Relaxed structures from a DFT study of the reaction O-AlMe(OiPr)* + H2O → O-Al(OH)(OiPr)* + CH4 (co-reactant's ligand exchange; following O-H* + AlMe2(OiPr) → O-AlMe(OiPr)* + CH4; the grafted Al is bonded to two O of the surface) on amorphous InGaZnO4 with 6.9 OH per nm²

They can include metastable forms and reference structures, such as a clean host or a free molecule. Learned potentials proposed many of the starting structures, and made any amorphous part.

A slab (AlC4Ga12H25In12O57Zn12), relaxed in r2SCAN+rVV10 with the first 49 atoms held:
123
Lattice="10.829 0 0 0.3179 10.7511 0 0 0 27.5" pbc="T T F"
H 6.159 1.301 6.038
H 9.985 6.903 6
O 6.706 1.677 6.732
H 1.832 8.44 6.737
O 10.09 6.826 6.95
O 8.868 9.608 7.05
H 6.772 5.285 7.134
O 2.513 8.651 7.381
H 3.297 10.146 7.561
Zn 3.717 7.121 7.902
Zn 6.086 3.032 8.03
O 6.423 4.947 7.963
O 2.601 5.678 8.016
In 7.698 0.346 8.124
Zn 0.766 6.134 8.088
Ga 9.493 8.29 8.071
O 3.888 10.652 8.162
O 5.386 7.717 8.442
O 4.489 2.702 9.114
O 0.259 7.92 9.051
O 1.716 3.176 9.243
Zn 1.709 9.127 9.236
Ga 4.83 9.322 9.173
O 7.258 2.042 9.269
In 2.622 1.39 9.402
H 9.552 5.044 9.396
O 10.501 5.272 9.447
O 8.415 7.617 9.45
O 6.345 10.305 9.376
In 3.377 4.463 9.578
In 6.727 6.307 9.645
O 9.246 10.39 9.787
O 0.994 0.127 9.881
O 3.435 8.628 10.243
In 5.629 1.426 10.6
O 8.09 4.944 10.619
O 4.987 5.459 10.582
Ga 10.218 0.599 10.681
O 9.913 2.411 10.734
Zn 8.079 2.971 10.749
In 10.23 7.105 10.838
In 7.68 9.351 10.783
In 0.573 3.853 10.89
O 3.678 0.929 11.12
O 2.184 5.177 11.183
Zn 4.381 7.154 11.381
O 6.286 7.765 11.385
O 6.467 2.804 11.964
Zn 2.419 8.978 11.968
O 0.554 8.521 11.878
O 6.566 0.062 11.983
O 1.531 2.323 12.096
O 10.385 5.538 12.194
Zn 5.667 4.551 12.274
Ga 8.669 4.99 12.433
O 9.964 0.331 12.531
O 8.755 8.317 12.497
Ga 2.879 1.194 12.882
O 3.342 7.34 12.921
Ga 7.087 7.552 13.05
Ga 10.293 9.331 13.124
O 8.905 3.304 13.165
O 7.16 5.724 13.211
In 2.358 5.436 13.253
O 3.027 10.116 13.335
In 10.754 2.169 13.439
In 6.522 1.241 13.617
O 4.297 4.617 13.66
O 4.435 1.652 13.903
Zn 4.107 8.655 14.177
O 6.033 8.386 14.271
O 0.997 4.081 14.409
O 1.608 1.369 14.5
O 1.131 6.679 14.531
Ga 4.69 3.243 14.803
O 10.748 9.58 14.899
O 6.595 2.925 14.992
Ga 8.389 3.403 14.959
H 1.6 7.344 15.06
O 7.749 10.718 15.053
H 6.189 5.712 15.225
O 9.07 5.104 15.33
Zn 1.856 10.331 15.257
O 9.692 2.147 15.418
Ga 10.983 5.371 15.509
Zn 9.212 0.333 15.736
Ga 6.916 9.203 15.686
O 2.95 8.743 15.788
In 1.424 2.661 16.139
O 6.307 5.701 16.189
O 8.229 7.975 16.154
O 3.521 3.342 16.258
Zn 10.157 8.464 16.439
H 3.49 4.289 16.547
Ga 8.052 6.185 16.472
H 3.555 9.002 16.505
H 3.281 6.813 16.557
H 4.652 6.073 16.66
O 3.69 5.98 16.837
O 10.68 6.727 16.916
O 5.575 9.505 16.879
O 1.385 0.747 17.032
O 0.476 4.259 17.099
H 5.54 10.424 17.161
O 9.959 10.167 17.43
H 6.932 3.494 17.498
H 0.644 0.502 17.602
H 8.523 2.852 17.994
O 8.718 5.488 18.131
H 9.278 10.143 18.107
Al 10.59 5.486 18.169
C 7.606 3.336 18.345
H 6.031 5.611 18.623
H 7.108 2.66 19.043
C 7.925 4.656 19.023
C 6.693 5.414 19.468
H 8.571 4.476 19.89
H 6.971 6.362 19.931
C 0.386 5.624 20.003
H 1.425 5.967 20.021
H 6.134 4.826 20.198
H 0.368 4.662 20.524
H 10.629 6.327 20.6

A slab (AlC4Ga12H25In12O57Zn12), relaxed in r2SCAN+rVV10 with the first 49 atoms held:
123
Lattice="10.829 0 0 0.3179 10.7511 0 0 0 27.5" pbc="T T F"
H 6.159 1.301 6.038
H 9.985 6.903 6
O 6.706 1.677 6.732
H 1.832 8.44 6.737
O 10.09 6.826 6.95
O 8.868 9.608 7.05
H 6.772 5.285 7.134
O 2.513 8.651 7.381
H 3.297 10.146 7.561
Zn 3.717 7.121 7.902
Zn 6.086 3.032 8.03
O 6.423 4.947 7.963
O 2.601 5.678 8.016
In 7.698 0.346 8.124
Zn 0.766 6.134 8.088
Ga 9.493 8.29 8.071
O 3.888 10.652 8.162
O 5.386 7.717 8.442
O 4.489 2.702 9.114
O 0.259 7.92 9.051
O 1.716 3.176 9.243
Zn 1.709 9.127 9.236
Ga 4.83 9.322 9.173
O 7.258 2.042 9.269
In 2.622 1.39 9.402
H 9.552 5.044 9.396
O 10.501 5.272 9.447
O 8.415 7.617 9.45
O 6.345 10.305 9.376
In 3.377 4.463 9.578
In 6.727 6.307 9.645
O 9.246 10.39 9.787
O 0.994 0.127 9.881
O 3.435 8.628 10.243
In 5.629 1.426 10.6
O 8.09 4.944 10.619
O 4.987 5.459 10.582
Ga 10.218 0.599 10.681
O 9.913 2.411 10.734
Zn 8.079 2.971 10.749
In 10.23 7.105 10.838
In 7.68 9.351 10.783
In 0.573 3.853 10.89
O 3.678 0.929 11.12
O 2.184 5.177 11.183
Zn 4.381 7.154 11.381
O 6.286 7.765 11.385
O 6.467 2.804 11.964
Zn 2.419 8.978 11.968
O 0.555 8.519 11.878
O 6.567 0.063 11.983
O 1.53 2.324 12.096
O 10.386 5.54 12.194
Zn 5.668 4.549 12.275
Ga 8.669 4.993 12.433
O 9.967 0.329 12.531
O 8.757 8.318 12.497
Ga 2.878 1.195 12.88
O 3.343 7.339 12.924
Ga 7.087 7.559 13.051
Ga 10.295 9.329 13.124
O 8.91 3.306 13.159
O 7.163 5.73 13.215
In 2.361 5.433 13.252
O 3.024 10.117 13.332
In 10.755 2.166 13.441
In 6.51 1.228 13.626
O 4.301 4.621 13.664
O 4.43 1.656 13.903
Zn 4.109 8.657 14.169
O 6.035 8.409 14.266
O 1.003 4.078 14.411
O 1.613 1.371 14.501
O 1.13 6.677 14.529
Ga 4.691 3.243 14.805
O 10.749 9.577 14.9
O 6.595 2.924 14.985
Ga 8.388 3.393 14.951
H 1.594 7.344 15.057
O 7.726 10.699 15.065
H 6.199 5.712 15.229
O 9.079 5.09 15.329
Zn 1.855 10.337 15.261
O 9.683 2.132 15.408
Ga 0.161 5.364 15.511
Zn 9.193 0.322 15.735
Ga 6.921 9.179 15.71
O 2.988 8.78 15.8
In 1.434 2.657 16.144
O 6.316 5.709 16.193
O 8.248 7.957 16.162
O 3.52 3.364 16.257
Zn 10.17 8.46 16.443
H 3.487 4.31 16.542
Ga 8.07 6.167 16.47
H 3.314 6.868 16.54
H 3.599 9.077 16.497
H 4.663 6.09 16.641
O 3.703 6.033 16.844
O 10.692 6.72 16.92
O 1.355 0.746 17.031
O 5.637 9.426 16.978
O 0.482 4.251 17.101
O 9.95 10.163 17.43
H 6.96 3.47 17.473
H 0.599 0.509 17.585
H 5.725 8.785 17.689
H 8.556 2.839 17.966
O 8.729 5.478 18.136
H 9.259 10.141 18.098
Al 10.602 5.479 18.173
C 7.634 3.312 18.319
H 6.037 5.563 18.613
H 7.137 2.622 19.005
C 7.939 4.626 19.013
C 6.698 5.368 19.46
H 8.582 4.443 19.881
H 6.966 6.313 19.935
C 0.399 5.615 20.006
H 1.443 5.94 20.025
H 6.141 4.768 20.182
H 0.364 4.655 20.531
H 10.654 6.33 20.601

A slab (AlC4Ga12H25In12O57Zn12), relaxed in r2SCAN+rVV10 with the first 49 atoms held:
123
Lattice="10.829 0 0 0.3179 10.7511 0 0 0 27.5" pbc="T T F"
H 6.159 1.301 6.038
H 9.985 6.903 6
O 6.706 1.677 6.732
H 1.832 8.44 6.737
O 10.09 6.826 6.95
O 8.868 9.608 7.05
H 6.772 5.285 7.134
O 2.513 8.651 7.381
H 3.297 10.146 7.561
Zn 3.717 7.121 7.902
Zn 6.086 3.032 8.03
O 6.423 4.947 7.963
O 2.601 5.678 8.016
In 7.698 0.346 8.124
Zn 0.766 6.134 8.088
Ga 9.493 8.29 8.071
O 3.888 10.652 8.162
O 5.386 7.717 8.442
O 4.489 2.702 9.114
O 0.259 7.92 9.051
O 1.716 3.176 9.243
Zn 1.709 9.127 9.236
Ga 4.83 9.322 9.173
O 7.258 2.042 9.269
In 2.622 1.39 9.402
H 9.552 5.044 9.396
O 10.501 5.272 9.447
O 8.415 7.617 9.45
O 6.345 10.305 9.376
In 3.377 4.463 9.578
In 6.727 6.307 9.645
O 9.246 10.39 9.787
O 0.994 0.127 9.881
O 3.435 8.628 10.243
In 5.629 1.426 10.6
O 8.09 4.944 10.619
O 4.987 5.459 10.582
Ga 10.218 0.599 10.681
O 9.913 2.411 10.734
Zn 8.079 2.971 10.749
In 10.23 7.105 10.838
In 7.68 9.351 10.783
In 0.573 3.853 10.89
O 3.678 0.929 11.12
O 2.184 5.177 11.183
Zn 4.381 7.154 11.381
O 6.286 7.765 11.385
O 6.467 2.804 11.964
Zn 2.419 8.978 11.968
O 0.555 8.53 11.868
O 6.557 0.055 11.985
O 1.533 2.337 12.103
O 10.397 5.524 12.179
Zn 5.682 4.565 12.291
Ga 8.68 4.983 12.424
O 9.968 0.332 12.534
O 8.76 8.312 12.497
Ga 2.89 1.217 12.881
O 3.357 7.346 12.943
Ga 7.093 7.53 13.054
Ga 10.297 9.328 13.126
O 8.92 3.314 13.186
In 2.32 5.447 13.239
O 7.179 5.71 13.196
O 3.029 10.137 13.313
In 10.759 2.169 13.447
In 6.541 1.229 13.619
O 4.299 4.651 13.687
O 4.451 1.675 13.894
Zn 4.153 8.737 14.128
O 6.053 8.369 14.29
O 1.01 4.098 14.418
O 0.997 6.712 14.406
O 1.628 1.381 14.503
Ga 4.749 3.258 14.804
H 1.451 7.387 14.93
O 10.764 9.58 14.902
O 6.623 2.888 14.999
Ga 8.398 3.42 14.981
O 7.786 10.683 15.038
H 4.15 6.008 15.139
Zn 1.861 10.349 15.271
O 9.713 2.157 15.424
O 9.072 5.098 15.417
Ga 10.983 5.392 15.507
Zn 9.231 0.346 15.74
Ga 6.953 9.181 15.7
O 3.041 8.829 15.783
O 3.766 6.157 16.023
H 3.414 7.072 16.036
In 1.454 2.681 16.134
O 8.218 7.919 16.216
O 3.577 3.328 16.27
Zn 10.142 8.463 16.443
H 3.666 9.118 16.473
H 3.561 4.257 16.566
O 6.41 5.416 16.624
H 5.658 6.022 16.574
Ga 8.057 6.133 16.612
O 10.802 6.77 16.896
O 5.617 9.524 16.892
O 1.389 0.769 17.033
O 0.579 4.299 17.103
H 5.634 10.433 17.206
O 9.949 10.166 17.43
H 0.655 0.533 17.614
H 7.185 3.428 17.68
H 8.87 2.875 17.927
H 9.268 10.154 18.108
O 8.921 5.51 18.241
Al 10.77 5.562 18.181
C 7.975 3.266 18.419
H 7.62 2.514 19.128
C 8.29 4.56 19.149
H 6.311 5.392 19.069
C 7.084 5.191 19.811
H 9.05 4.36 19.916
H 1.69 6.236 19.901
C 0.703 5.768 19.958
H 7.364 6.122 20.304
H 0.841 4.811 20.468
H 6.676 4.512 20.562
H 10.916 6.395 20.608

A slab (AlC4Ga12H25In12O57Zn12), relaxed in r2SCAN+rVV10 with the first 49 atoms held:
123
Lattice="10.829 0 0 0.3179 10.7511 0 0 0 27.5" pbc="T T F"
H 6.159 1.301 6.038
H 9.985 6.903 6
O 6.706 1.677 6.732
H 1.832 8.44 6.737
O 10.09 6.826 6.95
O 8.868 9.608 7.05
H 6.772 5.285 7.134
O 2.513 8.651 7.381
H 3.297 10.146 7.561
Zn 3.717 7.121 7.902
Zn 6.086 3.032 8.03
O 6.423 4.947 7.963
O 2.601 5.678 8.016
In 7.698 0.346 8.124
Zn 0.766 6.134 8.088
Ga 9.493 8.29 8.071
O 3.888 10.652 8.162
O 5.386 7.717 8.442
O 4.489 2.702 9.114
O 0.259 7.92 9.051
O 1.716 3.176 9.243
Zn 1.709 9.127 9.236
Ga 4.83 9.322 9.173
O 7.258 2.042 9.269
In 2.622 1.39 9.402
H 9.552 5.044 9.396
O 10.501 5.272 9.447
O 8.415 7.617 9.45
O 6.345 10.305 9.376
In 3.377 4.463 9.578
In 6.727 6.307 9.645
O 9.246 10.39 9.787
O 0.994 0.127 9.881
O 3.435 8.628 10.243
In 5.629 1.426 10.6
O 8.09 4.944 10.619
O 4.987 5.459 10.582
Ga 10.218 0.599 10.681
O 9.913 2.411 10.734
Zn 8.079 2.971 10.749
In 10.23 7.105 10.838
In 7.68 9.351 10.783
In 0.573 3.853 10.89
O 3.678 0.929 11.12
O 2.184 5.177 11.183
Zn 4.381 7.154 11.381
O 6.286 7.765 11.385
O 6.467 2.804 11.964
Zn 2.419 8.978 11.968
O 0.554 8.521 11.877
O 6.567 0.063 11.982
O 1.532 2.323 12.096
O 10.384 5.538 12.193
Zn 5.666 4.551 12.275
Ga 8.669 4.989 12.435
O 9.965 0.331 12.53
O 8.756 8.317 12.496
Ga 2.879 1.194 12.882
O 3.342 7.34 12.921
Ga 7.088 7.552 13.049
Ga 10.294 9.331 13.123
O 8.904 3.302 13.166
O 7.159 5.724 13.211
In 2.359 5.436 13.253
O 3.026 10.116 13.335
In 10.755 2.17 13.439
In 6.523 1.243 13.617
O 4.298 4.617 13.662
O 4.435 1.652 13.903
Zn 4.107 8.654 14.178
O 6.033 8.389 14.269
O 0.996 4.08 14.408
O 1.608 1.368 14.5
O 1.129 6.679 14.526
Ga 4.689 3.242 14.805
O 10.749 9.579 14.898
O 6.595 2.924 14.997
Ga 8.389 3.402 14.961
H 1.597 7.344 15.055
O 7.752 10.72 15.05
H 6.18 5.715 15.218
O 9.068 5.104 15.327
Zn 1.857 10.33 15.255
O 9.694 2.147 15.42
Ga 10.983 5.37 15.507
Zn 9.215 0.331 15.735
Ga 6.918 9.205 15.683
O 2.951 8.743 15.788
In 1.419 2.659 16.141
O 8.231 7.975 16.145
O 6.3 5.707 16.181
O 3.519 3.34 16.258
Zn 10.158 8.46 16.438
H 3.487 4.287 16.548
Ga 8.045 6.186 16.464
H 3.555 9.002 16.506
H 3.274 6.815 16.561
H 4.644 6.073 16.655
O 3.683 5.98 16.836
O 10.686 6.725 16.914
O 5.579 9.504 16.879
O 1.384 0.744 17.031
O 0.472 4.256 17.096
H 5.546 10.421 17.164
O 9.96 10.164 17.428
H 6.849 3.562 17.548
H 0.641 0.498 17.599
H 8.404 2.859 18.071
O 8.713 5.494 18.122
H 9.282 10.142 18.108
Al 10.583 5.483 18.166
C 7.511 3.398 18.404
H 6.036 5.744 18.629
C 7.892 4.72 19.043
H 6.979 2.77 19.121
C 6.699 5.546 19.474
H 8.536 4.537 19.91
H 7.024 6.496 19.901
C 0.377 5.615 20
H 1.447 5.841 20.021
H 6.122 5.009 20.229
H 0.245 4.682 20.556
H 10.696 6.401 20.564

A slab (AlC3Ga12H21In12O57Zn12), relaxed in r2SCAN+rVV10 with the first 49 atoms held:
118
Lattice="10.829 0 0 0.3179 10.7511 0 0 0 27.5" pbc="T T F"
H 6.159 1.301 6.038
H 9.985 6.903 6
O 6.706 1.677 6.732
H 1.832 8.44 6.737
O 10.09 6.826 6.95
O 8.868 9.608 7.05
H 6.772 5.285 7.134
O 2.513 8.651 7.381
H 3.297 10.146 7.561
Zn 3.717 7.121 7.902
Zn 6.086 3.032 8.03
O 6.423 4.947 7.963
O 2.601 5.678 8.016
In 7.698 0.346 8.124
Zn 0.766 6.134 8.088
Ga 9.493 8.29 8.071
O 3.888 10.652 8.162
O 5.386 7.717 8.442
O 4.489 2.702 9.114
O 0.259 7.92 9.051
O 1.716 3.176 9.243
Zn 1.709 9.127 9.236
Ga 4.83 9.322 9.173
O 7.258 2.042 9.269
In 2.622 1.39 9.402
H 9.552 5.044 9.396
O 10.501 5.272 9.447
O 8.415 7.617 9.45
O 6.345 10.305 9.376
In 3.377 4.463 9.578
In 6.727 6.307 9.645
O 9.246 10.39 9.787
O 0.994 0.127 9.881
O 3.435 8.628 10.243
In 5.629 1.426 10.6
O 8.09 4.944 10.619
O 4.987 5.459 10.582
Ga 10.218 0.599 10.681
O 9.913 2.411 10.734
Zn 8.079 2.971 10.749
In 10.23 7.105 10.838
In 7.68 9.351 10.783
In 0.573 3.853 10.89
O 3.678 0.929 11.12
O 2.184 5.177 11.183
Zn 4.381 7.154 11.381
O 6.286 7.765 11.385
O 6.467 2.804 11.964
Zn 2.419 8.978 11.968
O 0.55 8.518 11.885
O 6.559 0.057 11.98
O 1.534 2.331 12.104
O 10.394 5.54 12.198
Zn 5.672 4.56 12.287
Ga 8.676 4.989 12.43
O 9.961 0.33 12.529
O 8.747 8.315 12.498
Ga 2.883 1.196 12.883
O 3.334 7.341 12.913
Ga 7.08 7.542 13.053
Ga 10.281 9.329 13.125
O 8.912 3.303 13.167
O 7.169 5.716 13.201
In 2.346 5.443 13.252
O 3.03 10.122 13.328
In 10.751 2.164 13.433
In 6.516 1.23 13.615
O 4.295 4.638 13.687
O 4.436 1.675 13.895
Zn 4.085 8.653 14.191
O 6.007 8.337 14.289
O 0.978 4.079 14.429
O 1.602 1.366 14.507
O 1.192 6.668 14.593
Ga 4.731 3.258 14.8
O 10.712 9.576 14.902
O 6.612 2.895 14.999
Ga 8.395 3.404 14.96
O 7.736 10.69 15.036
H 1.684 7.324 15.126
Zn 1.823 10.334 15.262
O 9.697 2.142 15.427
O 9.065 5.097 15.357
Ga 10.984 5.39 15.529
H 5.874 5.961 15.495
Zn 9.188 0.328 15.734
O 2.849 8.72 15.728
Ga 6.898 9.184 15.689
In 1.363 2.653 16.139
O 8.188 7.923 16.134
O 3.551 3.243 16.27
O 6.232 5.594 16.315
Zn 10.109 8.443 16.433
Ga 7.962 6.137 16.468
H 3.37 8.821 16.537
H 3.716 3.985 16.864
O 10.67 6.728 16.941
O 5.575 9.501 16.89
O 1.334 0.75 17.044
O 0.504 4.276 17.13
H 5.478 10.438 17.08
O 9.906 10.148 17.424
H 6.879 3.463 17.55
H 0.583 0.503 17.602
H 8.472 2.809 18.011
O 8.681 5.448 18.122
H 9.229 10.129 18.105
Al 10.518 5.474 18.158
C 7.569 3.304 18.383
H 6.043 5.621 18.709
H 7.086 2.632 19.096
C 7.919 4.62 19.052
C 6.713 5.391 19.54
O 10.885 5.56 19.818
H 8.602 4.444 19.888
H 7.023 6.321 20.016
H 0.913 5.371 20.194
H 6.167 4.795 20.273

A slab (AlC3Ga12H21In12O57Zn12), relaxed in r2SCAN+rVV10 with the first 49 atoms held:
118
Lattice="10.829 0 0 0.3179 10.7511 0 0 0 27.5" pbc="T T F"
H 6.159 1.301 6.038
H 9.985 6.903 6
O 6.706 1.677 6.732
H 1.832 8.44 6.737
O 10.09 6.826 6.95
O 8.868 9.608 7.05
H 6.772 5.285 7.134
O 2.513 8.651 7.381
H 3.297 10.146 7.561
Zn 3.717 7.121 7.902
Zn 6.086 3.032 8.03
O 6.423 4.947 7.963
O 2.601 5.678 8.016
In 7.698 0.346 8.124
Zn 0.766 6.134 8.088
Ga 9.493 8.29 8.071
O 3.888 10.652 8.162
O 5.386 7.717 8.442
O 4.489 2.702 9.114
O 0.259 7.92 9.051
O 1.716 3.176 9.243
Zn 1.709 9.127 9.236
Ga 4.83 9.322 9.173
O 7.258 2.042 9.269
In 2.622 1.39 9.402
H 9.552 5.044 9.396
O 10.501 5.272 9.447
O 8.415 7.617 9.45
O 6.345 10.305 9.376
In 3.377 4.463 9.578
In 6.727 6.307 9.645
O 9.246 10.39 9.787
O 0.994 0.127 9.881
O 3.435 8.628 10.243
In 5.629 1.426 10.6
O 8.09 4.944 10.619
O 4.987 5.459 10.582
Ga 10.218 0.599 10.681
O 9.913 2.411 10.734
Zn 8.079 2.971 10.749
In 10.23 7.105 10.838
In 7.68 9.351 10.783
In 0.573 3.853 10.89
O 3.678 0.929 11.12
O 2.184 5.177 11.183
Zn 4.381 7.154 11.381
O 6.286 7.765 11.385
O 6.467 2.804 11.964
Zn 2.419 8.978 11.968
O 0.55 8.519 11.884
O 6.558 0.056 11.981
O 1.533 2.328 12.102
O 10.393 5.541 12.199
Zn 5.672 4.56 12.288
Ga 8.676 4.99 12.429
O 9.96 0.331 12.529
O 8.746 8.315 12.498
Ga 2.883 1.196 12.883
O 3.335 7.341 12.913
Ga 7.079 7.54 13.054
Ga 10.28 9.33 13.123
O 8.912 3.306 13.167
O 7.169 5.715 13.201
In 2.347 5.442 13.252
O 3.031 10.122 13.328
In 10.752 2.164 13.434
In 6.517 1.23 13.615
O 4.294 4.637 13.687
O 4.436 1.674 13.896
Zn 4.086 8.654 14.191
O 6.009 8.334 14.294
O 0.982 4.078 14.425
O 1.604 1.367 14.507
O 1.187 6.668 14.589
Ga 4.731 3.259 14.801
O 10.713 9.579 14.9
O 6.611 2.897 14.998
Ga 8.394 3.406 14.958
O 7.737 10.689 15.035
H 1.681 7.322 15.124
Zn 1.824 10.334 15.261
O 9.695 2.142 15.422
O 9.065 5.097 15.361
Ga 10.982 5.386 15.523
H 5.885 5.97 15.533
Zn 9.189 0.33 15.733
O 2.847 8.718 15.726
Ga 6.901 9.183 15.691
In 1.373 2.654 16.139
O 8.191 7.925 16.146
O 3.553 3.241 16.272
O 6.251 5.589 16.344
Zn 10.113 8.447 16.426
Ga 7.981 6.139 16.486
H 3.361 8.808 16.54
H 3.724 3.964 16.886
O 10.675 6.733 16.938
O 5.584 9.502 16.898
O 1.334 0.748 17.04
O 0.497 4.271 17.119
H 5.469 10.442 17.066
O 9.897 10.147 17.426
H 6.961 3.441 17.503
H 0.594 0.508 17.613
H 8.578 2.823 17.941
O 8.71 5.462 18.147
H 9.201 10.126 18.087
Al 10.559 5.48 18.159
C 7.659 3.275 18.328
H 6.058 5.527 18.72
H 7.198 2.565 19.018
C 7.965 4.579 19.04
C 6.731 5.292 19.547
O 0.304 5.49 19.761
H 8.648 4.388 19.875
H 7.002 6.219 20.055
H 6.199 4.656 20.257
H 10.878 6.122 20.428

A slab (AlC3Ga12H21In12O57Zn12), relaxed in r2SCAN+rVV10 with the first 49 atoms held:
118
Lattice="10.829 0 0 0.3179 10.7511 0 0 0 27.5" pbc="T T F"
H 6.159 1.301 6.038
H 9.985 6.903 6
O 6.706 1.677 6.732
H 1.832 8.44 6.737
O 10.09 6.826 6.95
O 8.868 9.608 7.05
H 6.772 5.285 7.134
O 2.513 8.651 7.381
H 3.297 10.146 7.561
Zn 3.717 7.121 7.902
Zn 6.086 3.032 8.03
O 6.423 4.947 7.963
O 2.601 5.678 8.016
In 7.698 0.346 8.124
Zn 0.766 6.134 8.088
Ga 9.493 8.29 8.071
O 3.888 10.652 8.162
O 5.386 7.717 8.442
O 4.489 2.702 9.114
O 0.259 7.92 9.051
O 1.716 3.176 9.243
Zn 1.709 9.127 9.236
Ga 4.83 9.322 9.173
O 7.258 2.042 9.269
In 2.622 1.39 9.402
H 9.552 5.044 9.396
O 10.501 5.272 9.447
O 8.415 7.617 9.45
O 6.345 10.305 9.376
In 3.377 4.463 9.578
In 6.727 6.307 9.645
O 9.246 10.39 9.787
O 0.994 0.127 9.881
O 3.435 8.628 10.243
In 5.629 1.426 10.6
O 8.09 4.944 10.619
O 4.987 5.459 10.582
Ga 10.218 0.599 10.681
O 9.913 2.411 10.734
Zn 8.079 2.971 10.749
In 10.23 7.105 10.838
In 7.68 9.351 10.783
In 0.573 3.853 10.89
O 3.678 0.929 11.12
O 2.184 5.177 11.183
Zn 4.381 7.154 11.381
O 6.286 7.765 11.385
O 6.467 2.804 11.964
Zn 2.419 8.978 11.968
O 0.55 8.516 11.888
O 6.558 0.057 11.981
O 1.535 2.328 12.101
O 10.395 5.54 12.199
Zn 5.671 4.561 12.288
Ga 8.677 4.989 12.431
O 9.962 0.329 12.529
O 8.746 8.314 12.498
Ga 2.885 1.197 12.883
O 3.332 7.34 12.912
Ga 7.079 7.539 13.053
Ga 10.279 9.328 13.125
O 8.908 3.295 13.154
O 7.167 5.714 13.196
In 2.347 5.442 13.253
O 3.032 10.123 13.327
In 10.751 2.164 13.43
In 6.515 1.233 13.613
O 4.295 4.638 13.688
O 4.436 1.678 13.899
Zn 4.082 8.653 14.19
O 6.003 8.333 14.288
O 0.976 4.077 14.42
O 1.599 1.364 14.504
O 1.207 6.662 14.617
Ga 4.736 3.263 14.805
Ga 8.392 3.405 14.946
O 10.712 9.574 14.903
O 6.613 2.895 15.011
O 7.738 10.693 15.03
H 1.7 7.32 15.147
O 9.066 5.103 15.311
Zn 1.823 10.333 15.261
O 9.693 2.145 15.425
Ga 10.981 5.385 15.525
H 5.843 6.008 15.574
Zn 9.19 0.328 15.73
O 2.849 8.72 15.731
Ga 6.894 9.191 15.681
In 1.367 2.652 16.134
O 8.184 7.932 16.123
O 3.548 3.245 16.27
O 6.247 5.595 16.349
Ga 7.98 6.142 16.442
Zn 10.106 8.443 16.433
H 3.378 8.83 16.533
H 3.709 3.985 16.868
O 10.61 6.709 16.945
O 5.562 9.516 16.87
O 1.334 0.75 17.042
O 0.511 4.278 17.119
H 5.469 10.454 17.059
O 9.909 10.149 17.421
H 0.583 0.505 17.601
H 8.779 2.701 17.944
O 8.649 5.356 18.069
H 9.236 10.134 18.107
H 6.888 4.313 18.239
Al 10.482 5.439 18.156
C 7.805 4.43 18.823
C 8.514 3.093 18.931
H 7.868 2.368 19.429
H 9.429 3.19 19.524
O 10.872 5.548 19.811
H 6.976 6 20.04
H 0.936 5.496 20.146
C 7.49 5.046 20.168
H 6.843 4.381 20.743
H 8.412 5.213 20.727

A slab (AlC3Ga12H21In12O57Zn12), relaxed in r2SCAN+rVV10 with the first 49 atoms held:
118
Lattice="10.829 0 0 0.3179 10.7511 0 0 0 27.5" pbc="T T F"
H 6.159 1.301 6.038
H 9.985 6.903 6
O 6.706 1.677 6.732
H 1.832 8.44 6.737
O 10.09 6.826 6.95
O 8.868 9.608 7.05
H 6.772 5.285 7.134
O 2.513 8.651 7.381
H 3.297 10.146 7.561
Zn 3.717 7.121 7.902
Zn 6.086 3.032 8.03
O 6.423 4.947 7.963
O 2.601 5.678 8.016
In 7.698 0.346 8.124
Zn 0.766 6.134 8.088
Ga 9.493 8.29 8.071
O 3.888 10.652 8.162
O 5.386 7.717 8.442
O 4.489 2.702 9.114
O 0.259 7.92 9.051
O 1.716 3.176 9.243
Zn 1.709 9.127 9.236
Ga 4.83 9.322 9.173
O 7.258 2.042 9.269
In 2.622 1.39 9.402
H 9.552 5.044 9.396
O 10.501 5.272 9.447
O 8.415 7.617 9.45
O 6.345 10.305 9.376
In 3.377 4.463 9.578
In 6.727 6.307 9.645
O 9.246 10.39 9.787
O 0.994 0.127 9.881
O 3.435 8.628 10.243
In 5.629 1.426 10.6
O 8.09 4.944 10.619
O 4.987 5.459 10.582
Ga 10.218 0.599 10.681
O 9.913 2.411 10.734
Zn 8.079 2.971 10.749
In 10.23 7.105 10.838
In 7.68 9.351 10.783
In 0.573 3.853 10.89
O 3.678 0.929 11.12
O 2.184 5.177 11.183
Zn 4.381 7.154 11.381
O 6.286 7.765 11.385
O 6.467 2.804 11.964
Zn 2.419 8.978 11.968
O 0.55 8.518 11.884
O 6.559 0.057 11.98
O 1.535 2.331 12.103
O 10.393 5.539 12.198
Zn 5.671 4.559 12.288
Ga 8.675 4.988 12.431
O 9.963 0.33 12.529
O 8.747 8.315 12.496
Ga 2.883 1.197 12.884
O 3.334 7.341 12.913
Ga 7.081 7.542 13.053
Ga 10.282 9.329 13.125
O 8.911 3.302 13.167
O 7.169 5.717 13.201
In 2.346 5.442 13.252
O 3.03 10.123 13.328
In 10.752 2.165 13.432
In 6.515 1.231 13.615
O 4.295 4.638 13.688
O 4.435 1.677 13.896
Zn 4.085 8.653 14.191
O 6.007 8.34 14.286
O 0.977 4.079 14.427
O 1.601 1.366 14.506
O 1.19 6.668 14.59
Ga 4.731 3.26 14.804
O 10.711 9.575 14.902
O 6.611 2.895 15.003
Ga 8.395 3.402 14.961
O 7.737 10.691 15.034
H 1.683 7.323 15.124
Zn 1.822 10.333 15.261
O 9.698 2.141 15.428
O 9.063 5.096 15.355
Ga 10.983 5.389 15.527
H 5.868 5.963 15.478
Zn 9.189 0.326 15.733
O 2.848 8.719 15.727
Ga 6.899 9.185 15.686
In 1.358 2.649 16.139
O 8.187 7.921 16.125
O 3.545 3.246 16.269
O 6.221 5.597 16.301
Zn 10.109 8.438 16.432
Ga 7.952 6.136 16.458
H 3.368 8.818 16.536
H 3.707 3.988 16.863
O 10.674 6.725 16.94
O 5.579 9.498 16.89
O 1.332 0.745 17.042
O 0.5 4.273 17.127
H 5.484 10.435 17.087
O 9.905 10.142 17.422
H 0.584 0.497 17.603
H 6.808 3.527 17.599
H 8.364 2.816 18.098
O 8.67 5.455 18.114
H 9.23 10.124 18.106
Al 10.507 5.469 18.154
C 7.481 3.363 18.445
H 6.035 5.731 18.708
C 7.883 4.684 19.073
H 6.963 2.737 19.174
C 6.709 5.515 19.54
O 10.877 5.552 19.815
H 8.563 4.508 19.912
H 7.057 6.455 19.969
H 0.912 5.37 20.176
H 6.152 4.975 20.307
